Relaxed structures from a DFT study of an adlayer of CH3 on Si-terminated MnP-type RhSi(011) (axes b < a < c)

They can include metastable forms and reference structures, such as a clean host or a free molecule. Learned potentials proposed many of the starting structures, and made any amorphous part.

A slab (C18H54Rh48Si48), relaxed in rev-vdW-DF2 with the first 48 atoms held:
168
Lattice="13.2151 0 0 -5.5688 11.9845 0 0 0 22.5" pbc="T T F"
Si 12.645 1.027 6
Si 5.431 1.414 6
Si 7.949 4.023 6
Si 0.735 4.41 6
Si 3.253 7.019 6
Si 9.255 7.406 6
Si -1.443 10.016 6
Si 4.559 10.403 6
Rh 10.353 0.718 6.726
Rh 1.421 2.201 6.726
Rh 5.657 3.714 6.726
Rh 9.94 5.197 6.726
Rh 0.961 6.71 6.726
Rh 5.244 8.194 6.726
Rh -3.735 9.707 6.726
Rh 0.548 11.19 6.726
Rh 3.475 0.243 6.992
Rh 7.711 1.756 6.992
Rh -1.221 3.239 6.992
Rh 3.015 4.752 6.992
Rh 7.298 6.235 6.992
Rh -1.681 7.748 6.992
Rh 2.602 9.231 6.992
Rh 6.838 10.744 6.992
Si 3.701 2.543 7.718
Si 9.702 2.93 7.718
Si -0.995 5.539 7.718
Si 5.006 5.926 7.718
Si 7.524 8.535 7.718
Si 0.31 8.922 7.718
Si 2.828 11.531 7.718
Si -4.386 11.918 7.718
Si 0.161 2.173 8.795
Si 6.162 2.559 8.795
Si 8.68 5.169 8.795
Si 1.466 5.556 8.795
Si 3.984 8.165 8.795
Si -3.23 8.552 8.795
Si -0.712 11.161 8.795
Si 5.289 11.548 8.795
Rh 6.848 0.35 9.521
Rh 11.084 1.863 9.521
Rh 2.152 3.346 9.521
Rh 6.388 4.859 9.521
Rh -2.544 6.343 9.521
Rh 1.692 7.856 9.521
Rh 5.975 9.339 9.521
Rh -3.004 10.852 9.521
Rh 8.418 2.908 9.712
Rh 3.729 5.899 9.72
Rh -0.968 8.903 9.709
Rh 7.554 11.892 9.722
Rh 4.232 1.401 9.817
Rh -0.484 4.364 9.764
Rh 8.054 7.393 9.823
Rh 3.344 10.37 9.761
Si -0.272 6.697 10.441
Si 9.093 0.719 10.492
Si 1.956 1.045 10.472
Si 4.434 3.725 10.47
Si 10.444 4.06 10.471
Si 5.775 7.038 10.472
Si 8.258 9.712 10.481
Si 1.058 10.071 10.457
Si 11.614 0.783 11.592
Si 0.907 3.34 11.618
Si 6.915 3.731 11.626
Si 2.226 6.772 11.575
Si 4.734 9.35 11.604
Si -2.487 9.747 11.604
Si 5.611 0.329 11.674
Si 9.397 6.307 11.668
Rh -1.798 7.456 12.127
Rh 7.612 1.466 12.188
Rh 2.874 4.545 12.204
Rh 6.702 10.535 12.199
Rh 2.456 9.02 12.34
Rh 0.688 1.067 12.37
Rh -1.371 3.015 12.387
Rh 9.253 4.063 12.408
Rh 0.283 5.603 12.413
Rh 7.125 5.988 12.44
Rh 4.503 7.07 12.367
Rh -0.124 10.064 12.401
Rh -2.243 11.977 12.447
Rh 4.927 2.511 12.482
Rh 8.737 8.511 12.52
Rh 4.11 11.609 12.453
Si 2.648 2.238 13.33
Si 5.084 4.87 13.329
Si -1.987 5.255 13.284
Si 6.459 8.225 13.349
Si -4.284 10.868 13.338
Si 1.839 11.254 13.315
Si 0.668 7.757 13.571
Si 10.013 1.782 13.694
H -2.088 8.402 13.717
H 7.842 3.417 14.016
C 2.148 5.089 14.122
C -1.039 8.495 14.117
C 6.031 11.045 14.126
H 11.977 0.056 14.312
H 1.039 5.104 14.286
H 2.512 6.088 14.324
C 3.244 8.818 14.292
H -0.974 9.578 14.325
H 4.926 11.078 14.3
C -0.656 2.821 14.381
H 4.073 9.509 14.364
H 6.256 1.438 14.486
C 5.607 2.31 14.513
C 8.626 2.861 14.536
H 0.157 3.534 14.473
H 8.842 5.652 14.485
C 7.757 5.754 14.476
H 3.624 7.801 14.483
C -1.605 11.715 14.48
H -0.517 11.73 14.522
H -0.254 1.816 14.572
C 9.26 8.368 14.623
H 9.672 7.364 14.684
H 6.172 3.138 14.934
H 2.523 4.427 14.892
H 7.341 4.866 14.94
H 6.405 10.38 14.896
H -1.957 10.783 14.922
H -3.219 9.083 14.996
H 3.597 0.54 15.103
H 8.092 2.098 15.115
H -1.396 3.04 15.148
H 7.49 6.613 15.082
H -1.147 8.007 15.092
H 2.524 9.055 15.067
H 4.759 2.1 15.161
C 2.303 2.303 15.235
C 4.834 5.052 15.236
C -1.997 5.414 15.201
C -4.517 11.12 15.241
C 1.749 11.292 15.242
H 9.118 3.529 15.251
C 6.048 8.252 15.252
H 8.396 8.432 15.271
H 0.524 0.085 15.399
H 4.233 5.95 15.43
H 1.487 2.975 15.502
H -2.237 6.426 15.547
H 5.687 7.261 15.532
C 1.029 7.446 15.47
H 5.259 8.956 15.518
H 7.043 0.289 15.647
H 2.003 1.313 15.584
C 10.421 1.254 15.554
H -1.004 5.155 15.594
H 1.017 10.566 15.625
H 4.292 4.2 15.655
H 10.494 4.736 15.674
H 8.094 10.337 15.706
H 2.732 11.03 15.659
H 9.661 0.509 15.829
H 11.398 0.844 15.818
H 3.174 2.608 15.83
H 5.763 5.151 15.806
H 0.311 6.682 15.801
H 2.021 7.135 15.804
H -3.576 11.168 15.796
H 6.892 8.483 15.915
H 0.775 8.377 16.004
H 10.253 2.127 16.201

A slab (C18H54Rh48Si48), relaxed in rev-vdW-DF2 with the first 48 atoms held:
168
Lattice="13.2151 0 0 -5.5688 11.9845 0 0 0 22.5" pbc="T T F"
Si 12.645 1.027 6
Si 5.431 1.414 6
Si 7.949 4.023 6
Si 0.735 4.41 6
Si 3.253 7.019 6
Si 9.255 7.406 6
Si -1.443 10.016 6
Si 4.559 10.403 6
Rh 10.353 0.718 6.726
Rh 1.421 2.201 6.726
Rh 5.657 3.714 6.726
Rh 9.94 5.197 6.726
Rh 0.961 6.71 6.726
Rh 5.244 8.194 6.726
Rh -3.735 9.707 6.726
Rh 0.548 11.19 6.726
Rh 3.475 0.243 6.992
Rh 7.711 1.756 6.992
Rh -1.221 3.239 6.992
Rh 3.015 4.752 6.992
Rh 7.298 6.235 6.992
Rh -1.681 7.748 6.992
Rh 2.602 9.231 6.992
Rh 6.838 10.744 6.992
Si 3.701 2.543 7.718
Si 9.702 2.93 7.718
Si -0.995 5.539 7.718
Si 5.006 5.926 7.718
Si 7.524 8.535 7.718
Si 0.31 8.922 7.718
Si 2.828 11.531 7.718
Si -4.386 11.918 7.718
Si 0.161 2.173 8.795
Si 6.162 2.559 8.795
Si 8.68 5.169 8.795
Si 1.466 5.556 8.795
Si 3.984 8.165 8.795
Si -3.23 8.552 8.795
Si -0.712 11.161 8.795
Si 5.289 11.548 8.795
Rh 6.848 0.35 9.521
Rh 11.084 1.863 9.521
Rh 2.152 3.346 9.521
Rh 6.388 4.859 9.521
Rh -2.544 6.343 9.521
Rh 1.692 7.856 9.521
Rh 5.975 9.339 9.521
Rh -3.004 10.852 9.521
Rh 4.231 1.379 9.701
Rh -0.465 4.377 9.7
Rh 8.051 7.375 9.706
Rh 3.358 10.371 9.721
Rh 8.435 2.926 9.822
Rh 3.754 5.938 9.815
Rh -0.944 8.932 9.806
Rh 7.569 11.914 9.811
Si 10.473 4.079 10.427
Si 9.089 0.716 10.507
Si 1.965 1.095 10.453
Si 4.408 3.713 10.469
Si -0.298 6.71 10.475
Si 5.783 7.081 10.458
Si 8.224 9.688 10.518
Si 1.098 10.089 10.492
Si 5.583 0.381 11.624
Si 0.903 3.346 11.622
Si 9.425 6.365 11.608
Si 2.22 6.792 11.65
Si 4.712 9.383 11.632
Si 11.572 0.714 11.656
Si 6.842 3.705 11.68
Si -2.456 9.778 11.656
Rh 11.77 3.104 12.115
Rh 7.092 6.083 12.133
Rh 3.222 0.093 12.152
Rh 2.365 9.056 12.19
Rh 4.877 2.63 12.406
Rh 9.12 4.109 12.44
Rh 2.817 4.525 12.374
Rh 0.248 5.591 12.392
Rh -1.858 7.484 12.377
Rh 6.691 10.451 12.438
Rh 4.076 11.661 12.445
Rh 0.606 1.087 12.476
Rh 7.532 1.494 12.497
Rh 4.461 7.091 12.504
Rh 8.824 8.601 12.469
Rh -0.236 10.085 12.521
Si 5.105 4.884 13.332
Si -1.961 5.148 13.297
Si 0.425 7.919 13.345
Si 9.848 1.96 13.373
Si 6.58 8.122 13.356
Si -4.23 10.954 13.371
Si 2.401 2.409 13.699
Si 1.419 11.396 13.845
H 3.851 10.231 13.988
H 4.824 1.141 14.061
C 2.074 5.206 14.234
H -2.275 9.891 14.242
H 11.866 0.983 14.267
C -0.384 1.465 14.296
C 8.542 4.928 14.346
H 2.232 6.271 14.277
C -2.79 7.666 14.318
H 1.001 4.978 14.413
H -3.779 8.199 14.354
C -1.279 10.292 14.351
C 7.244 2.031 14.538
H -0.518 2.535 14.468
H 7.463 4.862 14.483
H 8.817 5.965 14.504
C 3.934 7.65 14.522
C 6.116 10.585 14.508
C 3.987 1.648 14.558
H 7.528 3.072 14.599
H 2.876 7.913 14.556
C 3.034 10.667 14.586
H 5.588 11.528 14.644
H -1.344 11.324 14.662
H -2.981 6.738 14.847
H 6.215 1.924 14.854
H -2.122 8.262 14.937
H 4.475 8.494 14.939
H 5.449 9.809 14.876
H 0.184 1.033 15.117
H 9.03 4.303 15.098
H 2.613 4.766 15.07
H -0.763 9.731 15.129
H 7 10.573 15.136
H 3.514 0.878 15.178
H 7.867 1.458 15.217
H 4.369 2.417 15.237
C 5.311 4.746 15.238
C -1.609 5.017 15.184
H 4.107 6.776 15.154
C 6.947 7.884 15.233
H 2.705 9.829 15.215
C 10.097 2.01 15.296
H -0.954 4.15 15.344
C 0.569 7.799 15.268
C -4.01 10.908 15.3
H 3.454 11.424 15.261
H 7.423 6.905 15.358
C 1.799 2.712 15.533
H 5.875 3.853 15.529
H -1.066 5.907 15.519
H 11.06 2.454 15.554
H 0.996 6.857 15.626
H 7.654 8.646 15.581
H -3.085 11.411 15.599
H 10.081 1.003 15.739
H 0.885 3.286 15.706
H 4.324 4.682 15.72
H 5.819 5.619 15.662
H -0.427 7.894 15.721
H 1.183 8.616 15.672
H -3.944 9.884 15.692
C 0.813 11.597 15.698
H 9.319 2.596 15.797
H 10.728 4.888 15.829
H -4.829 11.413 15.828
H 5.49 0.202 15.924
H 6.074 7.92 15.896
H 1.676 1.726 16.002
H 2.614 3.205 16.082
H 0.646 10.582 16.084
H 7.211 0.03 16.281

A slab (C20H60Rh48Si48), relaxed in rev-vdW-DF2 with the first 48 atoms held:
176
Lattice="13.2151 0 0 -5.5688 11.9845 0 0 0 22.5" pbc="T T F"
Si 12.645 1.027 6
Si 5.431 1.414 6
Si 7.949 4.023 6
Si 0.735 4.41 6
Si 3.253 7.019 6
Si 9.255 7.406 6
Si -1.443 10.016 6
Si 4.559 10.403 6
Rh 10.353 0.718 6.726
Rh 1.421 2.201 6.726
Rh 5.657 3.714 6.726
Rh 9.94 5.197 6.726
Rh 0.961 6.71 6.726
Rh 5.244 8.194 6.726
Rh -3.735 9.707 6.726
Rh 0.548 11.19 6.726
Rh 3.475 0.243 6.992
Rh 7.711 1.756 6.992
Rh -1.221 3.239 6.992
Rh 3.015 4.752 6.992
Rh 7.298 6.235 6.992
Rh -1.681 7.748 6.992
Rh 2.602 9.231 6.992
Rh 6.838 10.744 6.992
Si 3.701 2.543 7.718
Si 9.702 2.93 7.718
Si -0.995 5.539 7.718
Si 5.006 5.926 7.718
Si 7.524 8.535 7.718
Si 0.31 8.922 7.718
Si 2.828 11.531 7.718
Si -4.386 11.918 7.718
Si 0.161 2.173 8.795
Si 6.162 2.559 8.795
Si 8.68 5.169 8.795
Si 1.466 5.556 8.795
Si 3.984 8.165 8.795
Si -3.23 8.552 8.795
Si -0.712 11.161 8.795
Si 5.289 11.548 8.795
Rh 6.848 0.35 9.521
Rh 11.084 1.863 9.521
Rh 2.152 3.346 9.521
Rh 6.388 4.859 9.521
Rh -2.544 6.343 9.521
Rh 1.692 7.856 9.521
Rh 5.975 9.339 9.521
Rh -3.004 10.852 9.521
Rh 8.034 7.359 9.743
Rh 3.339 10.348 9.749
Rh 4.217 1.367 9.759
Rh 8.425 2.899 9.765
Rh -0.453 4.421 9.804
Rh 3.735 5.898 9.787
Rh -0.958 8.909 9.787
Rh 7.552 11.896 9.799
Si 10.474 4.074 10.418
Si 9.097 0.71 10.462
Si 1.958 1.064 10.505
Si 4.408 3.706 10.491
Si -0.291 6.733 10.547
Si 5.769 7.076 10.509
Si 8.23 9.699 10.479
Si 1.094 10.066 10.499
Si 5.666 0.466 11.61
Si 11.582 0.688 11.613
Si 0.946 3.43 11.633
Si 6.872 3.704 11.558
Si 9.461 6.411 11.596
Si 2.187 6.629 11.573
Si 4.755 9.403 11.587
Si -2.497 9.709 11.578
Rh -1.359 2.968 12.228
Rh 7.172 5.907 12.206
Rh 2.444 8.828 12.227
Rh 9.229 4.047 12.345
Rh -2.215 11.924 12.283
Rh 2.91 4.473 12.423
Rh -1.83 7.546 12.4
Rh 8.789 8.71 12.44
Rh 4.044 11.621 12.384
Rh 0.76 1.119 12.458
Rh 7.604 1.594 12.486
Rh 4.952 2.68 12.453
Rh 4.591 7.135 12.523
Rh -0.093 10.155 12.48
Rh 6.688 10.518 12.478
Rh 0.196 5.591 12.61
Si 9.913 1.853 13.334
Si 5.264 4.996 13.407
Si -2.034 5.1 13.386
Si 0.428 7.993 13.399
Si -4.217 10.934 13.414
Si 2.59 2.232 13.788
Si 1.533 11.56 13.768
Si 6.105 8.529 13.881
C 8.092 5.303 14.005
C 2.935 7.738 14.017
H 3.869 10.234 13.979
C -1.565 10.84 14.032
H 5.183 1.448 14.149
C -0.578 2.489 14.105
H 8.583 4.284 14.06
H -0.124 1.473 14.226
H 3.876 7.083 14.184
H 8.605 7.806 14.236
H -0.605 10.213 14.193
H 0.203 3.212 14.272
H 6.621 3.262 14.324
H 8.847 6.019 14.294
H 2.183 6.997 14.298
H -2.281 10.102 14.361
C 7.3 2.428 14.458
C 2.736 4.527 14.537
C -2.406 7.723 14.459
C 3.09 10.775 14.54
C 6.345 11.075 14.516
H 12.33 0.086 14.631
C 4.298 1.864 14.65
H 2.918 5.577 14.731
H -2.796 8.717 14.654
H 5.29 11.125 14.742
C 0.175 5.619 14.791
H -3.176 7.036 14.787
C 7.692 8.046 14.791
H 3.053 8.433 14.837
H -1.409 11.555 14.829
H 11.934 2.535 14.93
H 8.202 2.806 14.927
H 1.75 4.302 14.883
H 7.427 5.165 14.854
H 3.441 3.966 15.14
H -1.554 7.564 15.112
H 6.842 1.742 15.159
H 0.04 4.599 15.154
H 1.122 5.981 15.175
H -0.602 6.222 15.241
H 2.665 10.006 15.19
H 3.537 11.508 15.21
H 3.955 1.054 15.298
C 10.027 1.647 15.259
H 4.602 2.677 15.317
C 10.782 4.858 15.291
C 0.493 8.41 15.307
H 6.817 10.438 15.258
H 9.776 4.466 15.447
C 5.393 5.16 15.359
H 7.5 7.17 15.423
H 1.303 9.126 15.43
C -4.031 10.94 15.359
H 10.846 0.984 15.55
H 7.921 8.878 15.46
H 9.098 1.22 15.646
C 1.804 2.159 15.624
H 6.1 5.962 15.589
C 5.243 8.672 15.644
H -0.424 8.913 15.634
H -3.179 11.56 15.648
C 0.881 11.744 15.619
H -1.725 4.141 15.719
H 1.312 1.199 15.78
H 10.164 2.594 15.789
H 4.453 5.457 15.83
H 4.447 9.397 15.808
H -3.83 9.938 15.762
H 5.645 0.448 15.872
H 1.079 2.926 15.904
H 5.744 4.253 15.875
H -2.348 5.758 15.905
H 4.863 7.681 15.925
H -4.905 11.332 15.887
H 0.691 7.597 16.012
H 0.581 10.756 15.982
H 7.321 0.057 16.223
H 2.63 2.234 16.347
H 6.037 8.915 16.365

A slab (C20H60Rh48Si48), relaxed in rev-vdW-DF2 with the first 48 atoms held:
176
Lattice="13.2151 0 0 -5.5688 11.9845 0 0 0 22.5" pbc="T T F"
Si 12.645 1.027 6
Si 5.431 1.414 6
Si 7.949 4.023 6
Si 0.735 4.41 6
Si 3.253 7.019 6
Si 9.255 7.406 6
Si -1.443 10.016 6
Si 4.559 10.403 6
Rh 10.353 0.718 6.726
Rh 1.421 2.201 6.726
Rh 5.657 3.714 6.726
Rh 9.94 5.197 6.726
Rh 0.961 6.71 6.726
Rh 5.244 8.194 6.726
Rh -3.735 9.707 6.726
Rh 0.548 11.19 6.726
Rh 3.475 0.243 6.992
Rh 7.711 1.756 6.992
Rh -1.221 3.239 6.992
Rh 3.015 4.752 6.992
Rh 7.298 6.235 6.992
Rh -1.681 7.748 6.992
Rh 2.602 9.231 6.992
Rh 6.838 10.744 6.992
Si 3.701 2.543 7.718
Si 9.702 2.93 7.718
Si -0.995 5.539 7.718
Si 5.006 5.926 7.718
Si 7.524 8.535 7.718
Si 0.31 8.922 7.718
Si 2.828 11.531 7.718
Si -4.386 11.918 7.718
Si 0.161 2.173 8.795
Si 6.162 2.559 8.795
Si 8.68 5.169 8.795
Si 1.466 5.556 8.795
Si 3.984 8.165 8.795
Si -3.23 8.552 8.795
Si -0.712 11.161 8.795
Si 5.289 11.548 8.795
Rh 6.848 0.35 9.521
Rh 11.084 1.863 9.521
Rh 2.152 3.346 9.521
Rh 6.388 4.859 9.521
Rh -2.544 6.343 9.521
Rh 1.692 7.856 9.521
Rh 5.975 9.339 9.521
Rh -3.004 10.852 9.521
Rh 4.227 1.379 9.71
Rh 8.43 2.898 9.729
Rh 3.727 5.902 9.712
Rh -0.974 8.899 9.739
Rh -0.463 4.41 9.829
Rh 8.05 7.39 9.784
Rh 3.35 10.373 9.792
Rh 7.547 11.902 9.751
Si 9.126 0.708 10.468
Si 1.957 1.066 10.458
Si 4.43 3.691 10.454
Si 10.476 4.037 10.474
Si -0.289 6.734 10.526
Si 5.761 7.053 10.469
Si 8.233 9.738 10.529
Si 1.08 10.033 10.474
Si 5.623 0.356 11.602
Si 11.619 0.745 11.602
Si 6.942 3.752 11.579
Si 9.444 6.299 11.613
Si 2.208 6.745 11.607
Si 4.703 9.279 11.632
Si -2.529 9.77 11.626
Si 0.904 3.358 11.659
Rh 2.924 4.465 12.149
Rh 3.387 0.057 12.175
Rh 7.597 1.527 12.224
Rh 6.646 10.439 12.22
Rh -1.856 7.555 12.301
Rh 0.732 1.136 12.382
Rh 5.008 2.618 12.431
Rh -1.369 2.953 12.414
Rh 9.22 4.033 12.381
Rh 7.156 5.967 12.369
Rh 4.572 7.043 12.415
Rh 8.792 8.454 12.383
Rh -0.21 10.064 12.355
Rh 0.213 5.521 12.545
Rh 2.448 8.988 12.455
Rh 4.106 11.517 12.475
Si 9.805 1.853 13.336
Si 2.752 2.195 13.251
Si 6.559 8.183 13.299
Si 1.773 11.225 13.294
Si -2.023 5.155 13.371
Si 0.363 7.903 13.356
Si 5.333 4.763 13.603
H 2.558 5.344 13.761
C -2.889 8.208 14.135
H 6.593 10.804 14.11
C 5.53 11.249 14.13
C 6.835 2.017 14.158
C 3.604 5.512 14.153
H -3.944 8.683 14.196
C -2.044 11.432 14.209
H 0.072 1.221 14.303
H 5.729 1.909 14.316
C -0.468 2.214 14.254
C 7.995 5.738 14.305
H 3.589 6.604 14.33
H -1.374 10.564 14.347
H 7.123 3.037 14.374
H 8.904 6.327 14.384
H 8.252 4.68 14.486
H 4.2 8.568 14.5
C 3.142 8.834 14.501
H -2.285 9.013 14.545
H 11.29 0.223 14.611
H 0.211 2.97 14.641
H -3.046 11.15 14.562
C 0.684 5.392 14.671
H 3.936 0.243 14.835
H 1.114 4.395 14.773
H 4.962 10.585 14.787
H 7.275 1.377 14.915
H -2.941 7.387 14.852
H 11.948 2.07 14.978
H 1.424 6.116 15.022
H 3.049 9.78 15.036
H 3.524 5.036 15.137
H 7.311 6.048 15.091
H 2.598 8.07 15.062
C 2.698 2.292 15.166
C 0.024 8.127 15.24
C 6.528 8.306 15.217
C 1.327 11.258 15.161
C 9.621 1.878 15.258
C -2.313 5.027 15.271
H -0.178 5.476 15.322
H 0.401 11.821 15.331
H -0.397 9.128 15.396
H 8.884 2.644 15.536
H 2.373 3.274 15.536
C 5.698 4.453 15.496
H 9.873 4.745 15.508
H 1.16 10.236 15.502
H 9.255 0.907 15.616
H 2.02 1.53 15.575
H 3.7 2.105 15.578
H -1.661 4.219 15.635
H -0.733 7.405 15.562
H 7.549 8.175 15.605
H 6.166 9.275 15.575
H 5.89 7.527 15.66
H 10.527 2.111 15.827
H 4.972 3.699 15.832
H 6.688 4.129 15.824
H 2.111 11.689 15.803
H -2.077 5.929 15.855
H 0.889 8.025 15.908
H -4.782 11.04 15.933
H 5.463 5.39 16.03
H -3.33 8.437 16.909
H -1.703 11.043 16.939
C -5.041 11.274 16.979
H 0.487 0.386 17.077
H 7.16 10.886 17.163
C -3.692 8.666 17.924
C -2.1 11.285 17.937
H 3.44 0.399 18.026
H 8.545 8.176 18.051
Si -3.804 10.527 18.192
H -2.991 8.206 18.638
H -1.385 10.906 18.683
C -4.392 10.879 19.945
H 7.831 10.438 20.129
H -4.469 11.962 20.129
H -3.698 10.462 20.691

A slab (C20H60Rh48Si48), relaxed in rev-vdW-DF2 with the first 48 atoms held:
176
Lattice="13.2151 0 0 -5.5688 11.9845 0 0 0 22.5" pbc="T T F"
Si 12.645 1.027 6
Si 5.431 1.414 6
Si 7.949 4.023 6
Si 0.735 4.41 6
Si 3.253 7.019 6
Si 9.255 7.406 6
Si -1.443 10.016 6
Si 4.559 10.403 6
Rh 10.353 0.718 6.726
Rh 1.421 2.201 6.726
Rh 5.657 3.714 6.726
Rh 9.94 5.197 6.726
Rh 0.961 6.71 6.726
Rh 5.244 8.194 6.726
Rh -3.735 9.707 6.726
Rh 0.548 11.19 6.726
Rh 3.475 0.243 6.992
Rh 7.711 1.756 6.992
Rh -1.221 3.239 6.992
Rh 3.015 4.752 6.992
Rh 7.298 6.235 6.992
Rh -1.681 7.748 6.992
Rh 2.602 9.231 6.992
Rh 6.838 10.744 6.992
Si 3.701 2.543 7.718
Si 9.702 2.93 7.718
Si -0.995 5.539 7.718
Si 5.006 5.926 7.718
Si 7.524 8.535 7.718
Si 0.31 8.922 7.718
Si 2.828 11.531 7.718
Si -4.386 11.918 7.718
Si 0.161 2.173 8.795
Si 6.162 2.559 8.795
Si 8.68 5.169 8.795
Si 1.466 5.556 8.795
Si 3.984 8.165 8.795
Si -3.23 8.552 8.795
Si -0.712 11.161 8.795
Si 5.289 11.548 8.795
Rh 6.848 0.35 9.521
Rh 11.084 1.863 9.521
Rh 2.152 3.346 9.521
Rh 6.388 4.859 9.521
Rh -2.544 6.343 9.521
Rh 1.692 7.856 9.521
Rh 5.975 9.339 9.521
Rh -3.004 10.852 9.521
Rh 3.745 5.923 9.74
Rh 3.359 10.378 9.726
Rh 7.545 11.901 9.744
Rh 4.243 1.413 9.776
Rh 8.445 2.93 9.755
Rh -0.464 4.416 9.832
Rh 8.08 7.418 9.816
Rh -0.969 8.904 9.784
Si 5.814 7.037 10.44
Si 1.077 10.081 10.41
Si 9.111 0.711 10.525
Si 1.951 1.057 10.457
Si 4.416 3.733 10.519
Si 10.46 4.078 10.454
Si 8.215 9.737 10.526
Si -0.335 6.728 10.563
Si 11.469 0.645 11.616
Si 0.867 3.37 11.645
Si 6.825 3.7 11.577
Si 9.445 6.387 11.62
Si 2.13 6.678 11.557
Si 4.711 9.37 11.614
Si -2.538 9.664 11.648
Si 5.602 0.405 11.659
Rh 3.244 0.067 12.238
Rh 7.591 1.482 12.176
Rh 2.873 4.442 12.189
Rh 2.33 9.038 12.151
Rh 0.599 1.067 12.326
Rh 11.713 2.913 12.331
Rh 4.39 7.109 12.315
Rh 9.13 4.169 12.399
Rh 7.033 6.037 12.363
Rh -0.296 10.076 12.381
Rh 6.718 10.492 12.353
Rh -1.801 7.459 12.484
Rh 8.71 8.528 12.547
Rh 4.913 2.526 12.562
Rh 0.254 5.528 12.574
Rh 3.956 11.489 12.586
Si 2.631 2.221 13.313
Si -1.972 5.032 13.438
Si 0.409 7.988 13.381
Si 6.35 8.166 13.358
Si -4.269 10.929 13.351
Si 1.713 11.308 13.392
Si 5.522 4.614 13.746
Si 10.032 1.617 13.752
H 7.577 2.855 13.884
H 2.892 5.229 13.926
H 2.747 8.782 13.929
C 8.584 5.447 13.995
C 3.303 7.802 13.955
C -0.517 2.498 14.143
H 7.631 6.089 14.088
C -1.273 10.695 14.115
H -1.752 11.715 14.106
H -0.174 1.443 14.226
H 0.334 3.155 14.192
H 9.341 6.189 14.214
H 2.571 7.043 14.194
H -2.062 9.986 14.335
C 8.41 2.389 14.438
H 4.636 9.789 14.448
C 6.617 11.074 14.402
H 5.654 11.538 14.372
C 3.854 5.083 14.479
C -1.848 7.494 14.613
C 3.876 10.542 14.611
C 5.135 2.032 14.664
C 0.81 5.344 14.678
C 8.794 8.592 14.7
H 4.705 1.046 14.819
H 8.449 4.767 14.83
H 3.926 7.995 14.824
H 7.288 11.834 14.774
H 6.192 1.997 14.888
H 1.174 4.334 14.851
H -1.709 8.519 14.943
H 7.989 1.567 15.018
H -1.112 2.66 15.034
H 1.604 6.01 15.007
H -2.809 7.168 14.976
H 8.684 7.559 15.025
H 3.011 10.041 15.034
H -0.582 10.761 14.954
H 3.668 4.236 15.136
H 3.952 5.967 15.113
H -1.1 6.872 15.092
H -3.487 8.985 15.082
H 7.989 9.166 15.135
H 6.611 10.245 15.106
C 2.324 2.268 15.233
H 8.737 3.133 15.169
C 10.974 4.749 15.34
H -0.031 5.521 15.345
C 6.063 7.92 15.272
C 0.722 8.278 15.29
C -3.972 11.263 15.265
C 1.399 11.543 15.289
H 1.304 0.312 15.431
H 4.664 2.705 15.377
H 10.251 3.94 15.425
H 5.378 7.078 15.392
H 4.206 11.251 15.364
H 6.131 0.21 15.532
H 1.282 2.083 15.498
H 1.725 8.655 15.499
C 6.264 4.538 15.564
H -0.001 9.025 15.634
H -2.932 11.168 15.588
C 10.517 1.362 15.653
H 2.938 1.503 15.718
H 2.577 3.22 15.71
H 6.973 3.744 15.8
H -1.329 4.418 15.849
H 6.727 5.494 15.831
H 6.973 7.653 15.817
H 5.619 8.78 15.795
H 1.219 10.576 15.768
H 2.29 11.948 15.781
H 11.419 0.803 15.914
H 10.574 5.591 15.911
H 0.583 7.401 15.927
H -4.581 10.659 15.939
H 9.665 0.878 16.149
H 10.594 2.345 16.134
H 5.412 4.405 16.245
